Relaxed structures from a DFT study of interstitial La at the 90° Shockley partial in Si (Fd-3m)

They can include metastable forms and reference structures, such as a clean host or a free molecule. Learned potentials proposed many of the starting structures, and made any amorphous part.

The defect in the dipole's cell (LaSi576, charge +1), relaxed in r2SCAN:
577
Lattice="18.8602 -18.9094 0.0129 21.0645 18.9094 -0.0214 0 0 15.3992" pbc="T T T"
Si 19.701 -16.147 0.045
Si 21.877 -15.344 0.035
Si 15.089 -12.993 0.017
Si 21.761 -12.988 0.02
Si 17.311 -12.2 0.02
Si 23.941 -12.159 0.016
Si 10.554 -9.872 0.01
Si 17.269 -9.836 0.014
Si 23.907 -9.819 0.012
Si 19.493 -9.053 0.014
Si 19.514 -6.693 0.014
Si 26.124 -6.701 0.004
Si 8.262 -5.89 0.008
Si 15.066 -5.899 0.007
Si 21.74 -5.906 0.011
Si 28.338 -5.936 0.028
Si 28.372 -3.592 0.039
Si 15.158 -3.533 0.006
Si 21.833 -3.548 0.012
Si 3.691 -2.762 0.024
Si 17.427 -2.757 0.008
Si 24.066 -2.761 0.007
Si 17.716 -0.407 0.016
Si 1.12 0.398 0.049
Si 19.949 0.399 0.001
Si 20.231 2.749 0.012
Si 34.046 2.701 0.022
Si 7.357 2.788 0.003
Si 13.74 2.896 0.016
Si 22.474 3.545 0.014
Si 15.944 3.612 0.005
Si 36.259 3.554 0.006
Si 29.363 5.839 0.009
Si 16.012 5.948 0.01
Si 22.609 5.902 0.003
Si 31.62 6.633 -0.008
Si 18.221 6.717 0.002
Si 24.857 6.675 0.002
Si 24.891 9.042 0.001
Si 11.647 9.063 -0.006
Si 18.246 9.063 0.006
Si 13.848 9.835 0.026
Si 20.456 9.848 0
Si 27.129 9.82 0.007
Si 20.427 12.202 0.003
Si 27.106 12.197 -0.002
Si 16.02 12.945 -0.008
Si 22.636 12.991 -0.003
Si 22.549 15.348 0.001
Si 18.11 16.13 -0.007
Si 3.376 -0.403 0.091
Si 7.639 0.424 0.073
Si 29.299 3.445 0.065
Si 13.823 12.17 0.058
Si 30.59 -2.863 0.166
Si 13.342 0.614 0.262
Si 31.144 -0.637 0.727
Si 11.134 0.616 1.256
Si 33.36 -0.608 1.695
Si 11.716 -3.429 1.806
Si 10.584 2.868 1.761
Si 16.347 -16.145 1.946
Si 18.551 -15.343 1.949
Si 18.44 -12.988 1.941
Si 25.04 -12.959 1.926
Si 13.908 -12.257 1.939
Si 20.646 -12.197 1.939
Si 13.898 -9.864 1.929
Si 20.604 -9.842 1.935
Si 27.193 -9.819 1.91
Si 16.137 -9.064 1.94
Si 29.409 -9.096 1.929
Si 9.434 -9.05 1.938
Si 22.811 -9.043 1.936
Si 29.4 -6.777 1.938
Si 16.163 -6.688 1.942
Si 22.831 -6.694 1.934
Si 9.436 -6.644 1.927
Si 18.408 -5.909 1.939
Si 25.046 -5.913 1.929
Si 11.686 -5.828 1.868
Si 25.126 -3.562 1.93
Si 18.504 -3.545 1.942
Si 33.75 -2.901 1.94
Si 20.752 -2.754 1.933
Si 14.048 -2.703 1.908
Si 21.019 -0.402 1.916
Si 27.591 -0.436 1.892
Si 23.288 0.388 1.868
Si 37.72 0.402 1.922
Si 23.598 2.737 1.916
Si 4.117 2.759 1.942
Si 16.945 2.759 1.936
Si 32.744 3.388 1.931
Si 25.897 3.489 1.915
Si 6.258 3.61 1.91
Si 19.164 3.553 1.931
Si 12.715 3.732 1.922
Si 32.73 5.801 1.919
Si 19.288 5.907 1.929
Si 25.982 5.865 1.917
Si 12.738 6.039 1.932
Si 14.949 6.748 1.936
Si 21.514 6.7 1.926
Si 8.355 6.769 1.865
Si 28.267 9.026 1.932
Si 14.952 9.077 1.948
Si 21.553 9.058 1.927
Si 23.779 9.844 1.924
Si 17.151 9.854 1.932
Si 17.116 12.197 1.933
Si 23.759 12.207 1.925
Si 19.31 12.989 1.926
Si 25.983 13.003 1.924
Si 19.215 15.339 1.922
Si 21.403 16.141 1.919
Si 21.094 18.5 1.93
Si 31.591 -6.009 2.027
Si 4.842 -3.54 1.95
Si 27.344 -2.792 1.964
Si 7.065 -2.712 1.958
Si 14.517 -0.375 2.009
Si 4.504 0.41 2.009
Si 16.727 0.404 1.96
Si 30.386 2.645 2.027
Si 28.246 6.627 1.954
Si 31.572 -3.686 2.104
Si 6.811 -0.345 2.111
Si 29.784 0.346 2.339
Si 11.232 -0.345 3.461
Si 34.267 0.345 3.703
Si 9.484 3.684 3.699
Si 26.095 -9.07 3.841
Si 12.779 -9.034 3.846
Si 12.79 -6.635 3.823
Si 24.06 -2.763 3.849
Si 10.658 -2.652 3.754
Si 24.271 -0.41 3.823
Si 36.579 -0.415 3.797
Si 1.118 0.402 3.849
Si 26.49 0.366 3.78
Si 20.241 2.749 3.845
Si 33.999 2.71 3.837
Si 13.681 2.784 3.829
Si 22.485 3.542 3.828
Si 36.231 3.535 3.837
Si 22.619 5.904 3.842
Si 9.46 6.008 3.767
Si 24.868 6.682 3.839
Si 24.909 9.057 3.842
Si 27.148 9.859 3.847
Si 27.149 12.249 3.843
Si 22.623 12.983 3.847
Si 22.525 15.339 3.843
Si 18.111 16.147 3.846
Si 19.686 -16.146 3.863
Si 21.866 -15.341 3.866
Si 15.08 -13.009 3.858
Si 21.752 -12.992 3.862
Si 17.303 -12.213 3.862
Si 23.941 -12.194 3.858
Si 10.551 -9.874 3.86
Si 23.897 -9.851 3.856
Si 17.269 -9.849 3.859
Si 19.493 -9.061 3.858
Si 19.517 -6.702 3.857
Si 26.091 -6.744 3.852
Si 28.306 -6.042 3.857
Si 15.05 -5.872 3.863
Si 21.74 -5.907 3.856
Si 8.325 -5.812 3.862
Si 28.323 -3.735 3.869
Si 21.834 -3.553 3.852
Si 34.818 -3.607 3.895
Si 15.116 -3.495 3.869
Si 8.315 -3.397 3.854
Si 3.662 -2.772 3.865
Si 17.405 -2.744 3.865
Si 3.349 -0.411 3.871
Si 17.698 -0.393 3.919
Si 13.424 0.426 3.901
Si 19.963 0.397 3.867
Si 26.967 2.694 3.874
Si 7.317 2.891 3.86
Si 15.892 3.561 3.858
Si 29.356 5.823 3.908
Si 15.989 5.913 3.86
Si 31.612 6.632 3.852
Si 18.203 6.696 3.853
Si 11.649 6.775 3.854
Si 18.234 9.046 3.853
Si 11.642 9.094 3.861
Si 13.856 9.825 3.883
Si 20.444 9.84 3.852
Si 13.839 12.149 3.92
Si 20.415 12.195 3.85
Si 16.019 12.961 3.87
Si 30.453 -2.86 4.034
Si 29.315 3.425 3.969
Si 7.719 0.6 4.126
Si 29.889 -0.611 4.549
Si 9.917 0.606 5.129
Si 27.665 -0.623 5.53
Si 10.455 2.85 5.632
Si 11.707 -3.438 5.738
Si 33.409 -0.42 5.732
Si 37.719 0.397 5.712
Si 25.801 3.52 5.748
Si 8.367 6.748 5.715
Si 21.121 18.506 5.748
Si 16.364 -16.149 5.764
Si 18.561 -15.351 5.779
Si 18.436 -12.993 5.787
Si 25.035 -12.946 5.796
Si 13.956 -12.202 5.782
Si 20.642 -12.205 5.787
Si 20.596 -9.851 5.785
Si 13.922 -9.829 5.769
Si 27.199 -9.83 5.76
Si 9.432 -9.054 5.788
Si 22.802 -9.061 5.779
Si 29.404 -9.066 5.796
Si 16.156 -9.047 5.781
Si 9.436 -6.653 5.785
Si 16.177 -6.681 5.777
Si 22.812 -6.716 5.782
Si 29.396 -6.745 5.804
Si 18.418 -5.907 5.779
Si 25.022 -5.949 5.776
Si 11.681 -5.835 5.762
Si 4.826 -3.557 5.779
Si 25.072 -3.615 5.778
Si 18.514 -3.55 5.776
Si 27.282 -2.905 5.77
Si 20.758 -2.756 5.774
Si 33.697 -2.783 5.796
Si 7.034 -2.715 5.77
Si 14.011 -2.696 5.818
Si 21.025 -0.407 5.781
Si 4.335 0.404 5.819
Si 16.572 0.41 5.844
Si 23.252 0.399 5.755
Si 23.542 2.748 5.758
Si 4.105 2.769 5.779
Si 16.942 2.753 5.784
Si 19.174 3.543 5.773
Si 32.876 3.521 5.799
Si 6.257 3.629 5.8
Si 12.662 3.587 5.757
Si 12.707 5.932 5.765
Si 19.289 5.902 5.775
Si 25.96 5.887 5.773
Si 32.797 5.888 5.771
Si 14.916 6.703 5.787
Si 21.517 6.689 5.77
Si 28.218 6.673 5.794
Si 14.937 9.043 5.803
Si 21.554 9.048 5.771
Si 28.255 9.054 5.778
Si 17.143 9.824 5.781
Si 23.78 9.831 5.77
Si 17.121 12.166 5.78
Si 23.754 12.195 5.767
Si 19.308 12.988 5.775
Si 25.975 12.988 5.768
Si 19.222 15.345 5.77
Si 21.412 16.144 5.77
Si 31.595 -5.987 5.853
Si 31.566 -3.659 5.913
Si 6.54 -0.379 5.881
Si 14.254 -0.334 5.947
Si 30.638 2.694 5.877
Si 31.223 0.392 6.18
Si 9.821 -0.377 7.31
Si 26.69 0.315 7.519
Si 10.41 -2.685 7.597
Si 24.384 -0.421 7.622
Si 34.537 0.403 7.6
Si 26.93 2.686 7.623
Si 29.19 3.473 7.613
Si 9.474 3.676 7.588
Si 9.449 5.999 7.643
Si 19.684 -16.149 7.708
Si 21.864 -15.346 7.715
Si 15.105 -12.978 7.709
Si 21.756 -12.99 7.712
Si 17.321 -12.19 7.713
Si 23.938 -12.162 7.711
Si 10.556 -9.871 7.715
Si 17.275 -9.828 7.71
Si 23.904 -9.821 7.708
Si 12.794 -9.052 7.698
Si 19.497 -9.05 7.709
Si 26.111 -9.041 7.685
Si 12.815 -6.668 7.674
Si 19.513 -6.691 7.709
Si 26.121 -6.703 7.7
Si 8.262 -5.89 7.709
Si 15.069 -5.896 7.704
Si 21.737 -5.908 7.706
Si 28.338 -5.938 7.722
Si 28.368 -3.594 7.731
Si 34.808 -3.62 7.693
Si 8.189 -3.516 7.699
Si 15.16 -3.53 7.703
Si 21.824 -3.55 7.703
Si 3.692 -2.762 7.719
Si 17.43 -2.756 7.703
Si 24.051 -2.767 7.693
Si 17.719 -0.406 7.71
Si 36.739 -0.413 7.668
Si 1.115 0.397 7.725
Si 19.953 0.399 7.69
Si 20.238 2.748 7.703
Si 7.353 2.788 7.702
Si 34.131 2.751 7.69
Si 13.743 2.896 7.718
Si 22.483 3.543 7.698
Si 15.949 3.61 7.708
Si 36.316 3.573 7.667
Si 16.014 5.946 7.711
Si 22.608 5.901 7.7
Si 29.355 5.853 7.705
Si 31.625 6.636 7.699
Si 11.651 6.743 7.685
Si 18.223 6.715 7.703
Si 24.853 6.675 7.7
Si 24.891 9.042 7.7
Si 11.646 9.065 7.693
Si 18.248 9.061 7.707
Si 13.848 9.834 7.729
Si 20.457 9.847 7.698
Si 27.127 9.825 7.709
Si 20.428 12.201 7.695
Si 27.105 12.2 7.699
Si 16.018 12.951 7.697
Si 22.637 12.991 7.695
Si 22.549 15.349 7.692
Si 18.111 16.133 7.694
Si 3.373 -0.402 7.779
Si 7.639 0.424 7.771
Si 13.823 12.169 7.763
Si 30.579 -2.825 7.875
Si 13.344 0.614 7.963
Si 31.066 -0.554 8.377
Si 11.135 0.617 8.957
Si 33.385 -0.584 9.37
Si 11.718 -3.429 9.506
Si 10.583 2.868 9.461
Si 16.401 -16.137 9.612
Si 18.588 -15.339 9.637
Si 18.446 -12.984 9.637
Si 25.036 -12.959 9.623
Si 13.955 -12.207 9.635
Si 20.649 -12.201 9.636
Si 13.928 -9.829 9.63
Si 20.597 -9.85 9.632
Si 27.191 -9.818 9.608
Si 9.433 -9.05 9.64
Si 22.801 -9.062 9.635
Si 29.408 -9.093 9.628
Si 16.159 -9.038 9.639
Si 29.398 -6.773 9.636
Si 16.175 -6.67 9.641
Si 22.803 -6.721 9.632
Si 9.437 -6.644 9.629
Si 25.01 -5.961 9.625
Si 18.417 -5.899 9.637
Si 11.687 -5.828 9.568
Si 25.051 -3.628 9.624
Si 4.842 -3.54 9.649
Si 18.507 -3.538 9.64
Si 33.742 -2.885 9.642
Si 20.753 -2.751 9.63
Si 14.051 -2.703 9.608
Si 27.344 -0.595 9.571
Si 21.014 -0.4 9.611
Si 23.276 0.388 9.558
Si 37.764 0.412 9.595
Si 29.882 2.561 9.603
Si 23.587 2.737 9.612
Si 4.099 2.759 9.634
Si 16.956 2.757 9.637
Si 19.179 3.548 9.632
Si 25.875 3.486 9.603
Si 32.997 3.505 9.615
Si 6.246 3.608 9.606
Si 12.714 3.732 9.623
Si 19.292 5.904 9.629
Si 25.975 5.862 9.615
Si 32.802 5.858 9.617
Si 12.738 6.04 9.632
Si 28.239 6.628 9.647
Si 14.95 6.746 9.636
Si 21.516 6.697 9.626
Si 8.352 6.769 9.563
Si 28.265 9.026 9.632
Si 14.954 9.074 9.648
Si 21.555 9.056 9.626
Si 23.781 9.842 9.624
Si 17.153 9.853 9.631
Si 17.121 12.196 9.629
Si 23.76 12.207 9.623
Si 19.317 12.982 9.622
Si 25.983 13.003 9.625
Si 19.231 15.33 9.609
Si 21.415 16.139 9.616
Si 21.123 18.499 9.621
Si 31.588 -5.999 9.725
Si 27.254 -2.913 9.654
Si 7.064 -2.711 9.656
Si 14.522 -0.375 9.709
Si 4.498 0.411 9.702
Si 16.735 0.403 9.66
Si 31.562 -3.67 9.794
Si 6.807 -0.343 9.808
Si 29.424 0.269 9.876
Si 11.232 -0.344 11.162
La 31.81 1.386 11.208
Si 9.478 3.685 11.396
Si 26.091 -9.078 11.542
Si 12.783 -9.033 11.544
Si 12.792 -6.634 11.524
Si 10.659 -2.652 11.453
Si 24.215 -0.421 11.53
Si 36.73 -0.446 11.506
Si 26.418 0.345 11.49
Si 34.504 0.355 11.453
Si 13.684 2.783 11.527
Si 34.299 2.828 11.526
Si 22.499 3.539 11.543
Si 22.62 5.902 11.546
Si 9.457 6.01 11.466
Si 31.62 6.623 11.535
Si 24.868 6.68 11.539
Si 24.909 9.056 11.543
Si 27.149 9.855 11.55
Si 20.419 12.192 11.549
Si 27.149 12.247 11.545
Si 22.626 12.981 11.546
Si 22.531 15.337 11.543
Si 18.144 16.112 11.545
Si 19.685 -16.146 11.575
Si 15.389 -15.311 11.589
Si 21.864 -15.343 11.573
Si 15.122 -12.963 11.56
Si 21.75 -12.993 11.564
Si 17.339 -12.185 11.567
Si 23.94 -12.197 11.56
Si 10.553 -9.879 11.559
Si 23.892 -9.857 11.557
Si 17.284 -9.828 11.561
Si 19.504 -9.052 11.56
Si 26.079 -6.753 11.553
Si 19.517 -6.696 11.559
Si 28.297 -6.058 11.56
Si 15.053 -5.87 11.564
Si 21.737 -5.91 11.558
Si 8.325 -5.81 11.562
Si 28.294 -3.755 11.572
Si 21.819 -3.557 11.556
Si 34.831 -3.599 11.583
Si 15.119 -3.494 11.57
Si 8.314 -3.395 11.554
Si 3.666 -2.77 11.565
Si 24.04 -2.777 11.552
Si 17.409 -2.743 11.567
Si 3.356 -0.409 11.572
Si 17.705 -0.393 11.623
Si 1.129 0.404 11.551
Si 13.426 0.425 11.601
Si 19.972 0.396 11.573
Si 20.252 2.748 11.554
Si 26.888 2.679 11.59
Si 7.308 2.892 11.558
Si 15.896 3.558 11.557
Si 29.358 5.811 11.588
Si 15.991 5.911 11.559
Si 18.205 6.692 11.552
Si 11.648 6.777 11.553
Si 18.237 9.043 11.552
Si 11.642 9.097 11.561
Si 13.857 9.827 11.579
Si 20.446 9.837 11.551
Si 13.841 12.152 11.612
Si 16.023 12.964 11.564
Si 30.425 -2.865 11.717
Si 29.174 3.414 11.673
Si 7.714 0.601 11.825
Si 29.745 -0.649 12.232
Si 9.914 0.607 12.826
Si 27.586 -0.638 13.248
Si 10.452 2.851 13.328
Si 11.707 -3.438 13.438
Si 33.434 -0.433 13.438
Si 37.771 0.406 13.446
Si 8.366 6.748 13.416
Si 16.414 -16.145 13.534
Si 18.599 -15.344 13.524
Si 18.446 -12.989 13.499
Si 25.035 -12.946 13.499
Si 13.961 -12.207 13.483
Si 20.649 -12.202 13.494
Si 13.92 -9.831 13.469
Si 20.597 -9.849 13.489
Si 27.199 -9.829 13.463
Si 9.432 -9.056 13.484
Si 22.802 -9.063 13.483
Si 29.404 -9.066 13.498
Si 16.156 -9.049 13.483
Si 9.435 -6.654 13.483
Si 16.176 -6.682 13.479
Si 22.807 -6.72 13.485
Si 29.395 -6.745 13.507
Si 25.016 -5.957 13.48
Si 31.596 -5.987 13.542
Si 18.418 -5.908 13.483
Si 11.68 -5.836 13.462
Si 4.826 -3.557 13.482
Si 18.513 -3.55 13.482
Si 25.055 -3.626 13.483
Si 27.263 -2.927 13.481
Si 20.758 -2.757 13.484
Si 33.708 -2.797 13.483
Si 7.033 -2.714 13.471
Si 14.011 -2.696 13.518
Si 21.025 -0.408 13.498
Si 4.333 0.405 13.526
Si 16.574 0.41 13.546
Si 23.253 0.396 13.484
Si 23.545 2.746 13.491
Si 4.102 2.77 13.488
Si 16.943 2.752 13.485
Si 19.175 3.542 13.476
Si 25.806 3.52 13.49
Si 32.927 3.503 13.473
Si 6.255 3.629 13.503
Si 12.661 3.587 13.453
Si 12.706 5.932 13.462
Si 19.289 5.901 13.477
Si 25.963 5.885 13.474
Si 32.798 5.88 13.458
Si 14.915 6.703 13.484
Si 21.517 6.688 13.472
Si 28.227 6.651 13.489
Si 14.937 9.044 13.5
Si 21.554 9.048 13.473
Si 28.259 9.04 13.478
Si 17.144 9.823 13.477
Si 23.781 9.83 13.47
Si 17.123 12.165 13.476
Si 23.754 12.195 13.469
Si 19.314 12.979 13.476
Si 25.975 12.988 13.469
Si 19.237 15.332 13.481
Si 21.423 16.14 13.474
Si 21.156 18.505 13.463
Si 31.566 -3.658 13.59
Si 6.539 -0.378 13.584
Si 14.255 -0.334 13.647
Si 30.608 2.699 13.614
Si 31.15 0.296 13.93
Si 9.82 -0.376 15.009
Si 10.409 -2.685 15.296
Si 24.411 -0.418 15.346
Si 26.727 0.33 15.262
Si 34.527 0.369 15.329
Si 9.477 3.676 15.287
Si 9.45 5.999 15.342
Si 12.789 -9.056 15.396
Si 26.113 -9.039 15.389
Si 12.812 -6.671 15.374
Si 34.81 -3.63 15.391
Si 8.188 -3.516 15.398
Si 36.741 -0.416 15.368
Si 26.987 2.689 15.357
Si 11.652 6.742 15.384
